Relaxed structures from a DFT study of Hf(OiPr)4 adsorbed on bare Co(0001)

They can include metastable forms and reference structures, such as a clean host or a free molecule. Learned potentials proposed many of the starting structures, and made any amorphous part.

A slab (C12Co112H28HfO4, net moment 188.6 μB), relaxed in vdW-DF2 with the first 56 atoms held:
157
Lattice="13.4975 0 0 -6.7487 11.6892 0 0 0 31.065" pbc="T T F"
Co 3.856 0.556 5.177
Co 10.606 0.556 5.177
Co -0.483 1.392 5.177
Co 6.267 1.392 5.177
Co 1.928 2.226 5.177
Co 8.678 2.226 5.177
Co 4.339 3.062 5.177
Co 11.087 3.062 5.177
Co 0 3.897 5.177
Co 6.748 3.897 5.177
Co 2.411 4.731 5.177
Co 9.159 4.731 5.177
Co -1.928 5.566 5.177
Co 4.82 5.566 5.177
Co 0.482 6.402 5.177
Co 7.231 6.402 5.177
Co -3.856 7.236 5.177
Co 2.892 7.236 5.177
Co -1.447 8.071 5.177
Co 5.303 8.071 5.177
Co 0.964 8.906 5.177
Co 7.712 8.906 5.177
Co -3.375 9.741 5.177
Co 3.375 9.741 5.177
Co -0.964 10.576 5.177
Co 5.784 10.576 5.177
Co -5.303 11.411 5.177
Co 1.447 11.411 5.177
Co 5.303 0.279 7.249
Co 12.051 0.279 7.249
Co 0.964 1.113 7.249
Co 7.712 1.113 7.249
Co 3.375 1.948 7.249
Co 10.123 1.948 7.249
Co -0.964 2.783 7.249
Co 5.784 2.783 7.249
Co 1.447 3.618 7.249
Co 8.195 3.618 7.249
Co 3.856 4.453 7.249
Co 10.606 4.453 7.249
Co -0.483 5.288 7.249
Co 6.267 5.288 7.249
Co 1.928 6.123 7.249
Co 8.677 6.123 7.249
Co -2.411 6.957 7.249
Co 4.339 6.957 7.249
Co 0 7.793 7.249
Co 6.748 7.793 7.249
Co -4.339 8.628 7.249
Co 2.411 8.628 7.249
Co -1.928 9.462 7.249
Co 4.82 9.462 7.249
Co 0.483 10.298 7.249
Co 7.231 10.298 7.249
Co -3.856 11.133 7.249
Co 2.892 11.133 7.249
Co 4.823 5.561 9.337
Co -3.839 7.236 9.341
Co 5.794 10.576 9.347
Co 3.864 0.557 9.364
Co 10.61 0.557 9.352
Co -0.47 1.393 9.359
Co 6.274 1.387 9.351
Co 1.938 2.228 9.364
Co 8.677 2.252 9.403
Co 4.348 3.063 9.355
Co 11.1 3.059 9.351
Co 0.012 3.899 9.363
Co 6.789 3.888 9.38
Co 2.417 4.732 9.365
Co 9.148 4.705 9.382
Co -1.921 5.567 9.355
Co 0.491 6.403 9.364
Co 7.234 6.425 9.374
Co 2.903 7.239 9.359
Co -1.435 8.072 9.366
Co 5.338 8.063 9.394
Co 0.972 8.906 9.365
Co 7.707 8.883 9.39
Co -3.369 9.742 9.359
Co 3.382 9.736 9.356
Co -0.958 10.573 9.362
Co -5.29 11.411 9.355
Co 1.456 11.411 9.353
Co 12.064 0.281 11.348
Co 7.713 1.096 11.344
Co 10.149 1.94 11.345
Co 5.777 2.784 11.339
Co 10.625 4.463 11.339
Co 6.256 5.284 11.319
Co 8.7 6.135 11.326
Co 4.327 6.948 11.346
Co -4.314 8.632 11.348
Co 4.812 9.481 11.333
Co 7.245 10.32 11.33
Co 5.305 0.276 11.355
Co 0.974 1.121 11.363
Co 3.379 1.95 11.363
Co -0.948 2.787 11.354
Co 1.456 3.622 11.367
Co 3.872 4.457 11.357
Co -0.472 5.292 11.362
Co 1.93 6.123 11.364
Co -2.409 6.957 11.358
Co 0.007 7.793 11.368
Co 2.416 8.627 11.365
Co -1.917 9.464 11.365
Co 0.487 10.291 11.359
Co -3.849 11.134 11.364
Co 2.895 11.134 11.353
Co 8.201 3.62 11.631
Co 6.758 7.779 11.587
O 8.119 3.837 13.683
O 6.67 7.742 13.662
H 5.859 9.637 13.758
H 7.746 1.063 13.918
H 10.18 1.945 13.926
Hf 7.375 5.799 14.121
H 3.425 4.494 14.492
H -2.299 7.377 14.52
C 6.231 8.89 14.47
H -5.256 9.714 14.541
H 6.48 1.993 14.74
C 7.53 1.699 14.783
C 9.932 2.569 14.792
C 8.443 2.929 14.8
H 10.552 3.467 14.755
H 4.271 8.015 14.816
H 4.292 3.032 14.987
H -2.013 5.697 15.001
O 5.895 5.205 15.224
C 7.421 9.491 15.227
O 8.859 6.318 15.256
C 3.821 3.949 15.352
C -2.244 6.699 15.375
C 5.073 8.484 15.391
H 7.69 1.099 15.685
H 10.188 2.003 15.693
H 8.234 3.497 15.716
H 7.119 10.422 15.715
H 4.669 9.372 15.885
H 2.986 3.676 16.003
H -1.427 7.027 16.023
H 7.783 8.8 15.993
C 4.836 4.813 16.115
C -3.572 6.697 16.145
H 5.411 7.785 16.159
H 4.338 5.733 16.448
H -3.785 7.719 16.486
H 5.922 3.17 17.037
H 10.164 4.735 17.053
C 5.433 4.099 17.338
C 9.936 5.759 17.361
H 6.171 4.738 17.83
H 8.963 5.765 17.857
H 4.648 3.859 18.059
H -2.804 6.078 18.082

The free adsorbate (C12H28HfO4), relaxed in rev-vdW-DF2:
45
C12H28HfO4
Hf -0.044 0.021 -0.017
C 0.711 -1.42 -3.712
C 0.93 -2.117 -2.373
C 2.399 -2.445 -2.128
O 0.443 -1.307 -1.328
H 1.039 -2.058 -4.545
H 1.283 -0.48 -3.745
H -0.353 -1.182 -3.852
H 0.349 -3.061 -2.364
H 2.998 -1.521 -2.133
H 2.786 -3.118 -2.908
H 2.526 -2.934 -1.152
C 2.616 0.41 3.009
C 2.734 0.919 1.576
C 3.903 0.279 0.833
O 1.534 0.669 0.882
H 1.758 0.876 3.513
H 3.526 0.639 3.584
H 2.467 -0.681 3.011
H 2.887 2.016 1.6
H 3.954 0.656 -0.198
H 3.774 -0.814 0.797
H 4.856 0.502 1.335
C -1.305 -1.164 3.63
C -2.083 -1.183 2.318
C -3.309 -0.277 2.363
O -1.24 -0.792 1.259
H -0.969 -0.14 3.854
H -0.42 -1.812 3.563
H -1.933 -1.515 4.463
H -2.415 -2.221 2.117
H -3.003 0.761 2.566
H -3.839 -0.299 1.4
H -4.005 -0.596 3.152
C -3.094 2.514 -0.914
C -1.718 2.438 -1.569
C -1.803 2.053 -3.042
O -0.912 1.512 -0.879
H -3 2.778 0.149
H -3.599 1.538 -0.985
H -3.723 3.27 -1.407
H -1.232 3.431 -1.489
H -0.798 1.989 -3.481
H -2.386 2.794 -3.609
H -2.29 1.071 -3.147

The free adsorbate (C12H28HfO4), relaxed in vdW-DF2:
45
C12H28HfO4
Hf -0.084 0.039 -0.056
C 1.093 -1.084 -3.746
C 0.907 -2.011 -2.534
C 2.226 -2.654 -2.078
O 0.33 -1.275 -1.448
H 1.482 -1.64 -4.602
H 1.797 -0.283 -3.503
H 0.141 -0.632 -4.029
H 0.197 -2.805 -2.799
H 2.948 -1.879 -1.804
H 2.655 -3.263 -2.878
H 2.057 -3.292 -1.209
C 2.565 0.584 2.98
C 2.789 0.884 1.49
C 3.892 0.008 0.874
O 1.567 0.692 0.77
H 1.766 1.213 3.378
H 3.475 0.775 3.554
H 2.28 -0.463 3.116
H 3.07 1.94 1.378
H 4.013 0.238 -0.186
H 3.632 -1.05 0.971
H 4.848 0.179 1.377
C -1.179 -1.197 3.685
C -2.041 -1.144 2.414
C -3.184 -0.123 2.521
O -1.215 -0.829 1.287
H -0.739 -0.216 3.884
H -0.37 -1.92 3.567
H -1.782 -1.489 4.549
H -2.469 -2.139 2.233
H -2.78 0.878 2.699
H -3.763 -0.1 1.596
H -3.855 -0.378 3.345
C -3.339 2.278 -1.002
C -1.918 2.415 -1.571
C -1.847 2.066 -3.066
O -1.022 1.573 -0.836
H -3.348 2.514 0.063
H -3.7 1.253 -1.132
H -4.028 2.955 -1.514
H -1.578 3.45 -1.431
H -0.822 2.161 -3.43
H -2.486 2.734 -3.649
H -2.178 1.037 -3.229
